Relaxed point defects in Ho4Ni10Ga21 (C2/m)

Each is one defect in a periodic cell, named by the atoms that it adds and removes. Nearby atoms may have rearranged, and its site needn't be the most stable one. Unless it was free, the lattice is the bulk crystal's, which may come from another functional.

One interstitial H atom (Ga42HHo8Ni20), relaxed in r2SCAN with the lattice free:
71
Lattice="-10.3566 2.024 0.0066 -8.7484 0.0003 12.5543 8.7469 8.0885 -12.5551" pbc="T T T"
Ga 6.768 8.101 -10.899
Ga -2.842 8.099 -8.829
Ga 3.464 8.101 -8.693
Ho 0.314 8.096 -8.482
Ni 2.553 6.078 -7.566
Ga 5.056 6.078 -7.391
Ga -3.854 6.077 -6.273
Ga 0.25 6.076 -6.296
Ga -1.839 8.103 -6.221
Ga 2.251 8.099 -6.249
Ga -6.665 8.085 -5.129
Ni -4.151 8.108 -4.951
Ni 0.244 4.054 -4.864
Ni 0.241 8.1 -4.867
Ho -1.901 6.08 -4.047
Ni -7.551 6.081 -3.935
Ga -5.048 6.079 -3.822
Ga 1.245 6.077 -3.686
Ga -3.398 4.072 -2.565
Ga -3.402 8.087 -2.567
Ga -0.566 4.057 -2.546
Ga -0.565 8.1 -2.547
Ho -6.402 4.065 -2.088
Ho -6.402 8.095 -2.089
Ga -8.378 6.08 -1.637
Ni -4.115 2.036 -1.392
Ni -4.156 6.08 -1.421
Ni 0.442 2.032 -1.312
Ni 0.436 6.077 -1.311
Ga -1.95 6.084 -0.656
Ga -1.922 2.027 -0.641
Ga -10.336 2.033 0.025
Ga -4.176 4.071 -0.007
Ga -10.354 6.081 0.023
Ga -4.18 8.088 -0.009
Ga -6.218 2.032 0.115
Ga -6.166 6.079 0.058
Ga -8.407 4.072 0.702
Ga -8.408 8.085 0.702
Ni -10.796 8.103 1.349
Ni -10.788 4.058 1.354
Ni -6.2 4.056 1.458
Ni -6.201 8.1 1.461
Ga -1.983 4.057 1.668
Ho -3.94 2.034 2.121
Ho -3.936 6.078 2.135
Ga -9.786 2.033 2.583
Ga -6.92 2.035 2.642
Ga -9.798 6.079 2.587
Ga -6.923 6.077 2.606
Ga -11.592 4.058 3.725
Ga -5.285 4.055 3.861
Ni -2.784 0.011 3.956
Ni -2.783 4.054 3.976
Ho -8.434 4.059 4.073
Ni -10.571 2.035 4.894
Ni -10.587 6.08 4.91
Ni -6.191 2.035 5.003
Ga -3.689 2.035 5.163
Ga -12.565 2.035 6.237
Ga -8.5 2.033 6.26
Ga -10.585 4.056 6.334
Ga -6.5 4.06 6.311
Ga -15.413 4.073 7.425
Ni -12.896 4.051 7.606
Ho -10.669 2.035 8.522
Ni -16.324 2.036 8.603
Ga -13.846 2.036 8.567
Ga -7.503 2.037 8.867
H -14.236 2.037 10.477
Ga -17.121 2.033 10.908
